Relaxed structures: Fm-3m PtSn2(110) on Pnma SrHfO3(001)

3 cells of PtSn2(110) on 2 of SrHfO3(001), with [1-1-2] along [010]; the film is strained by +3.4% and +3.0% in the plane and −3.4% along its normal. The learned potential PET-MAD placed the film on the substrate, for up to three pairs of terminations. DFT then relaxed up to 6 Å on each side of the interface, with the rest of the substrate held and the rest of the film rigid, and the same atoms of each slab alone.

The interface (28 Hf, 84 O, 18 Pt, 36 Sn and 28 Sr atoms), relaxed in r2SCAN+rVV10:
194
Lattice="0 8.1463 0 -11.558 0 0 0 0 46.08" pbc="T T F"
O -9.655 0.051 6.913
O -3.876 0.051 6.913
O -9.656 4.026 6.913
O -3.877 4.026 6.913
O -5.981 6.112 7.444
O -0.202 6.112 7.444
Sr -8.54 6.114 7.619
Sr -2.761 6.114 7.619
Sr -8.521 2.041 7.775
Sr -2.742 2.041 7.775
O -5.953 2.039 7.862
O -0.174 2.039 7.862
Hf -11.323 4.12 7.875
Hf -5.544 4.12 7.875
Hf -11.323 8.103 7.874
Hf -5.544 8.103 7.874
O -7.443 4.258 9.03
O -1.664 4.258 9.03
O -7.442 7.964 9.031
O -1.663 7.964 9.031
O -10.432 4.311 9.602
O -4.653 4.311 9.602
O -10.432 7.907 9.601
O -4.653 7.907 9.601
O -8.818 2.038 10.303
O -3.039 2.038 10.303
Hf -8.637 0.008 10.676
Hf -2.858 0.008 10.676
Sr -11.411 2.038 10.735
Sr -5.631 2.038 10.735
Hf -8.637 4.067 10.676
Hf -2.858 4.067 10.676
Sr -5.95 6.111 10.722
Sr -0.171 6.111 10.722
O -8.573 6.111 11.065
O -2.794 6.111 11.065
O -7.042 0.291 11.965
O -1.263 0.291 11.965
O -7.042 3.782 11.965
O -1.263 3.782 11.965
O -9.931 0.291 12.328
O -4.152 0.291 12.328
O -9.931 3.782 12.328
O -4.152 3.782 12.328
O -11.479 6.11 13.194
O -5.7 6.11 13.194
Hf -5.779 0 13.587
Hf 0 0 13.587
Sr -8.527 2.037 13.557
Sr -2.748 2.037 13.557
Hf -5.779 4.073 13.587
Hf 0 4.073 13.587
Sr -8.81 6.11 13.617
Sr -3.031 6.11 13.617
O -5.858 2.037 13.98
O -0.079 2.037 13.98
O -7.406 4.364 14.845
O -1.627 4.364 14.845
O -7.406 7.855 14.845
O -1.627 7.855 14.845
O -10.295 4.364 15.209
O -4.516 4.364 15.209
O -10.295 7.855 15.209
O -4.516 7.855 15.209
O -8.748 2.037 16.075
O -2.969 2.037 16.075
Sr -5.92 6.11 16.438
Sr -0.141 6.11 16.438
Hf -8.668 0 16.468
Hf -2.889 0 16.468
Sr -11.417 2.037 16.497
Sr -5.638 2.037 16.497
Hf -8.668 4.073 16.468
Hf -2.889 4.073 16.468
O -8.589 6.11 16.86
O -2.81 6.11 16.86
O -7.042 0.291 17.726
O -1.263 0.291 17.726
O -7.042 3.782 17.726
O -1.263 3.782 17.726
O -9.931 0.291 18.09
O -4.152 0.291 18.09
O -9.931 3.782 18.09
O -4.152 3.782 18.09
O -11.479 6.11 18.956
O -5.7 6.11 18.956
Hf -5.779 0 19.348
Hf 0 0 19.348
Sr -8.527 2.037 19.318
Sr -2.748 2.037 19.318
Hf -5.779 4.073 19.348
Hf 0 4.073 19.348
Sr -8.81 6.11 19.378
Sr -3.031 6.11 19.378
O -5.858 2.037 19.741
O -0.079 2.037 19.741
O -7.406 4.364 20.607
O -1.627 4.364 20.607
O -7.406 7.855 20.607
O -1.627 7.855 20.607
O -10.279 4.349 20.984
O -4.509 4.327 20.974
O -10.295 7.874 20.999
O -4.513 7.887 20.986
O -8.739 2.031 21.852
O -2.949 2.03 21.868
Hf -8.689 0.003 22.246
Sr -5.59 2.071 22.206
Hf -2.881 4.066 22.233
Sr -5.923 6.095 22.157
Sr -0.157 6.096 22.169
Hf -2.884 8.144 22.241
Sr -11.385 2.037 22.279
Hf -8.669 4.061 22.261
O -2.818 6.108 22.544
O -8.551 6.115 22.598
O -6.853 3.899 23.329
O -1.101 3.902 23.315
O -6.909 0.241 23.359
O -1.12 0.153 23.37
O -4.047 3.867 23.92
O -9.799 0.215 24.003
O -4.053 0.214 23.952
O -9.786 3.819 23.955
O -11.356 6.107 24.73
O -5.619 6.149 24.817
Hf -5.872 0.052 24.967
Hf -5.883 4.087 25.041
Sr -3.026 6.046 25.013
Hf -0.132 4.085 25.052
Sr -8.802 6.096 25.066
Hf -0.095 8.115 25.066
O -11.552 2.015 25.229
Sr -2.878 2.087 25.344
O -5.626 2.055 25.362
Sr -8.803 2.059 25.524
O -7.587 4.173 26.016
O -1.768 4.242 26.033
O -1.878 7.92 26.05
O -7.45 8.025 26.233
Sn -3.981 4.649 27.973
Sn -9.966 4.797 27.992
Sn -0.167 2.093 28.092
Sn -5.745 2.097 28.191
Pt -7.015 4.721 28.181
Sn -7.972 7.361 28.171
Pt -10.688 7.627 28.178
Sn -1.893 7.728 28.153
Pt -3.032 2.034 28.542
Sn -5.894 6.009 30.227
Pt -6.896 0.601 30.318
Sn -7.922 3.377 30.295
Pt -3.039 6.111 30.268
Sn -0.102 6.111 30.273
Sn -4.105 0.542 30.446
Sn -9.745 0.802 30.358
Pt -10.746 3.44 30.381
Sn -2.001 3.549 30.41
Pt -3.029 2.041 32.519
Sn -0.164 2.008 32.519
Sn -5.894 2.072 32.518
Sn -4.016 4.723 32.519
Sn -9.746 4.788 32.518
Pt -6.881 4.756 32.519
Sn -7.869 7.438 32.519
Pt -10.734 7.472 32.519
Sn -2.041 7.503 32.518
Sn -4.016 0.65 34.725
Sn -9.746 0.715 34.724
Pt -6.881 0.683 34.725
Pt -10.734 3.399 34.725
Sn -7.869 3.365 34.725
Sn -2.041 3.43 34.724
Sn -5.894 6.145 34.724
Pt -3.029 6.114 34.725
Sn -0.164 6.081 34.725
Pt -3.026 2.043 36.886
Sn -0.18 1.983 36.931
Sn -5.872 2.103 36.928
Sn -4.033 4.699 36.931
Sn -9.725 4.819 36.928
Pt -6.879 4.758 36.886
Sn -7.886 7.414 36.931
Pt -10.732 7.474 36.886
Sn -2.019 7.534 36.928
Pt -6.872 0.684 38.922
Pt -10.724 3.399 38.922
Pt -3.019 6.115 38.922
Sn -4.015 0.646 39.21
Sn -9.734 0.724 39.209
Sn -7.867 3.362 39.21
Sn -2.029 3.439 39.209
Sn -0.162 6.077 39.21
Sn -5.881 6.155 39.209

The strained slab of Fm-3m PtSn2(110) alone (18 Pt and 36 Sn atoms), relaxed in r2SCAN+rVV10:
54
Lattice="0 8.1463 0 -11.558 0 0 0 0 25.6" pbc="T T F"
Sn -5.829 2.063 7.17
Sn -0.11 2.061 7.169
Sn -9.682 4.778 7.17
Sn -3.963 4.776 7.169
Sn -7.815 7.492 7.169
Sn -1.977 7.494 7.17
Pt -2.969 2.062 7.542
Pt -6.821 4.777 7.541
Pt -10.674 7.493 7.542
Sn -3.981 0.646 9.491
Sn -9.664 0.763 9.492
Sn -7.834 3.362 9.491
Sn -1.959 3.479 9.491
Sn -0.129 6.077 9.491
Sn -5.811 6.194 9.491
Pt -6.823 0.704 9.562
Pt -10.676 3.419 9.562
Pt -2.971 6.135 9.562
Sn -0.106 2.03 11.697
Sn -5.836 2.094 11.696
Pt -2.971 2.063 11.697
Sn -3.958 4.745 11.697
Sn -9.688 4.81 11.696
Pt -6.823 4.778 11.697
Pt -10.676 7.494 11.697
Sn -7.811 7.46 11.697
Sn -1.983 7.525 11.696
Sn -9.688 0.737 13.902
Pt -6.823 0.705 13.903
Sn -3.958 0.672 13.903
Pt -10.676 3.421 13.903
Sn -7.811 3.387 13.903
Sn -1.983 3.452 13.902
Pt -2.971 6.136 13.903
Sn -0.106 6.103 13.903
Sn -5.836 6.167 13.902
Sn -0.123 2.005 16.109
Sn -5.814 2.125 16.106
Pt -2.969 2.065 16.064
Sn -3.975 4.721 16.109
Sn -9.667 4.841 16.106
Pt -6.821 4.78 16.064
Sn -7.828 7.436 16.109
Pt -10.674 7.496 16.064
Sn -1.961 7.556 16.106
Pt -6.814 0.706 18.1
Pt -10.666 3.421 18.1
Pt -2.961 6.137 18.1
Sn -9.676 0.746 18.387
Sn -3.957 0.668 18.388
Sn -7.81 3.384 18.388
Sn -1.971 3.461 18.387
Sn -0.104 6.099 18.388
Sn -5.824 6.177 18.387

The interface (28 Hf, 84 O, 18 Pt, 36 Sn and 28 Sr atoms), relaxed in r2SCAN+rVV10:
194
Lattice="0 8.1463 0 -11.558 0 0 0 0 46.08" pbc="T T F"
O -7.724 0.053 6.833
O -1.945 0.053 6.833
O -9.693 3.99 6.945
O -3.914 3.99 6.945
O -11.478 6.12 7.532
O -5.699 6.12 7.532
Sr -8.748 6.144 7.762
Sr -2.97 6.144 7.762
Sr -8.648 2.06 7.862
Sr -2.869 2.06 7.862
Hf -11.341 4.112 7.948
Hf -5.562 4.112 7.948
Hf -6.087 8.093 7.866
Hf -0.308 8.093 7.866
O -5.868 2.034 8.025
O -0.089 2.034 8.025
O -7.473 4.314 9.051
O -1.694 4.314 9.051
O -10.089 7.964 9.254
O -4.31 7.964 9.254
O -7.152 7.778 9.449
O -1.373 7.778 9.449
O -10.43 4.251 9.674
O -4.651 4.251 9.674
O -8.712 2.035 10.395
O -2.933 2.035 10.395
Hf -8.692 0.001 10.767
Hf -2.913 0.001 10.767
Sr -11.453 2.029 10.762
Sr -5.674 2.029 10.762
Hf -8.628 4.072 10.755
Hf -2.849 4.072 10.755
Sr -5.838 6.144 10.777
Sr -0.059 6.144 10.777
O -8.684 6.103 11.158
O -2.905 6.103 11.158
O -7.042 0.291 12.036
O -1.263 0.291 12.036
O -7.042 3.782 12.036
O -1.263 3.782 12.036
O -9.931 0.291 12.4
O -4.152 0.291 12.4
O -9.931 3.782 12.4
O -4.152 3.782 12.4
O -11.479 6.11 13.266
O -5.7 6.11 13.266
Sr -8.527 2.037 13.629
Sr -2.748 2.037 13.629
Hf -5.779 0 13.659
Hf 0 0 13.659
Hf -5.779 4.073 13.659
Hf 0 4.073 13.659
Sr -8.81 6.11 13.688
Sr -3.031 6.11 13.688
O -5.858 2.037 14.051
O -0.079 2.037 14.051
O -7.406 4.364 14.917
O -1.627 4.364 14.917
O -7.406 7.855 14.917
O -1.627 7.855 14.917
O -10.295 4.364 15.281
O -4.516 4.364 15.281
O -10.295 7.855 15.281
O -4.516 7.855 15.281
O -8.748 2.037 16.147
O -2.969 2.037 16.147
Hf -8.668 0 16.539
Hf -2.889 0 16.539
Hf -8.668 4.073 16.539
Hf -2.889 4.073 16.539
Sr -5.92 6.11 16.509
Sr -0.141 6.11 16.509
Sr -11.417 2.037 16.569
Sr -5.638 2.037 16.569
O -8.589 6.11 16.932
O -2.81 6.11 16.932
O -7.042 0.291 17.798
O -1.263 0.291 17.798
O -7.042 3.782 17.798
O -1.263 3.782 17.798
O -9.931 0.291 18.162
O -4.152 0.291 18.162
O -9.931 3.782 18.162
O -4.152 3.782 18.162
O -11.479 6.11 19.027
O -5.7 6.11 19.027
Hf -5.779 0 19.42
Hf 0 0 19.42
Sr -8.527 2.037 19.39
Sr -2.748 2.037 19.39
Hf -5.779 4.073 19.42
Hf 0 4.073 19.42
Sr -8.81 6.11 19.45
Sr -3.031 6.11 19.45
O -5.858 2.037 19.813
O -0.079 2.037 19.813
O -7.406 4.364 20.679
O -1.627 4.364 20.679
O -7.406 7.855 20.679
O -1.627 7.855 20.679
O -4.462 7.864 20.934
O -10.238 7.876 20.961
O -10.318 4.232 21.089
O -4.531 4.283 21.081
O -8.505 2.031 22.008
O -2.806 2.039 21.97
Sr -0.089 6.12 22.244
Hf -2.93 0.006 22.286
Sr -11.527 2.134 22.316
Hf -8.662 4.077 22.315
Hf -2.887 4.077 22.303
Sr -5.807 6.169 22.328
Hf -8.663 8.131 22.289
Sr -5.733 2.032 22.361
O -8.804 6.099 22.595
O -2.92 6.105 22.552
O -6.89 4.068 23.423
O -1.12 4.055 23.453
O -4.503 0.176 23.588
O -10.218 0.411 23.593
O -1.578 0.081 23.865
O -7.356 8.052 23.92
O -4.019 3.819 24.043
O -9.798 3.837 24.084
O -11.41 6.185 24.828
O -5.528 6.054 24.953
Sr -2.921 6.142 25.001
Hf -11.415 0.092 25.054
O -5.988 1.978 25.052
Hf -5.836 4.028 25.088
Sr -8.713 6.114 25.11
O -0.215 2.094 25.216
Hf -0.049 4.152 25.175
Sr -2.774 2.072 25.346
Hf -5.655 8.106 25.273
Sr -8.572 2.014 25.412
O -7.502 4.22 26.206
O -1.814 4.369 26.151
O -3.781 8.08 26.152
O -9.83 0.013 26.285
Sn -5.455 2.382 28.075
Pt -6.648 7.75 28.107
Sn -11.452 2.224 28.189
Pt -10.416 4.845 28.222
Sn -7.636 5.021 28.164
Sn -9.386 7.521 28.226
Sn -1.611 4.703 28.253
Sn -3.91 7.947 28.265
Pt -2.674 2.208 28.616
Sn -7.511 0.953 30.336
Pt -6.603 3.595 30.34
Sn -5.646 6.303 30.325
Pt -2.762 6.309 30.289
Pt -10.398 0.837 30.378
Sn -9.449 3.497 30.399
Sn -11.392 6.303 30.357
Sn -1.628 0.722 30.515
Sn -3.82 3.698 30.488
Sn -5.585 2.201 32.571
Pt -2.72 2.235 32.571
Sn -11.413 2.266 32.57
Sn -1.732 4.917 32.571
Pt -10.425 4.95 32.571
Sn -7.561 4.982 32.57
Sn -9.438 7.632 32.571
Pt -6.573 7.666 32.571
Sn -3.708 7.697 32.57
Sn -1.732 0.844 34.777
Pt -10.425 0.877 34.777
Sn -7.561 0.908 34.776
Sn -9.438 3.559 34.777
Pt -6.573 3.593 34.777
Sn -3.708 3.624 34.776
Sn -11.413 6.339 34.776
Sn -5.585 6.275 34.777
Pt -2.72 6.308 34.777
Pt -2.722 2.237 36.938
Pt -10.428 4.952 36.938
Pt -6.575 7.668 36.938
Sn -5.568 2.177 36.983
Sn -11.435 2.297 36.98
Sn -1.716 4.893 36.983
Sn -7.582 5.013 36.98
Sn -9.421 7.608 36.983
Sn -3.729 7.728 36.98
Pt -10.435 0.878 38.974
Pt -6.582 3.593 38.974
Pt -2.73 6.309 38.974
Sn -1.734 0.84 39.262
Sn -7.572 0.918 39.261
Sn -9.439 3.556 39.262
Sn -3.72 3.633 39.261
Sn -11.425 6.349 39.261
Sn -5.587 6.271 39.262
